Relaxed structures: P-3m1 MgI2(0001) on P63/mmc InSe(0001)

1 cell of MgI2(0001) on 1 of InSe(0001), with [2-1-10] along [11-20]; the film is strained by −3.1% and −3.1% in the plane and +1.8% along its normal. The learned potential PET-MAD placed the film on the substrate, for up to three pairs of terminations. DFT then relaxed up to 6 Å on each side of the interface, with the rest of the substrate held and the rest of the film rigid, and the same atoms of each slab alone.

The interface (6 I, 6 In, 3 Mg and 6 Se atoms), relaxed in r2SCAN+rVV10:
21
Lattice="4.0256 0 0 -2.0128 3.4863 0 0 0 56" pbc="T T F"
Se 0.006 2.33 6.575
In 2.019 1.17 7.844
In 2.013 1.162 10.642
Se 0 2.324 11.91
Se 2.013 1.162 15.039
In 0 2.324 16.306
In 0 2.324 19.098
Se 2.013 1.162 20.365
Se 0 2.324 23.494
In 2.013 1.162 24.763
In 1.997 1.148 27.557
Se -0.018 2.311 28.826
I 1.942 1.139 32.152
Mg -0.073 2.303 33.855
I 1.937 3.462 35.554
I 1.908 1.129 39.078
Mg -0.105 2.291 40.786
I 1.908 3.452 42.493
I 1.906 1.125 46.026
Mg -0.108 2.285 47.726
I 1.907 3.448 49.425

The strained slab of P-3m1 MgI2(0001) alone (6 I and 3 Mg atoms), relaxed in r2SCAN+rVV10:
9
Lattice="4.0256 0 0 -2.0128 3.4863 0 0 0 30.72" pbc="T T F"
I 1.913 1.123 6.721
Mg -0.1 2.287 8.422
I 1.912 3.446 10.124
I 1.908 1.129 13.652
Mg -0.105 2.291 15.36
I 1.908 3.452 17.068
I 1.906 1.125 20.6
Mg -0.108 2.285 22.3
I 1.907 3.448 23.999
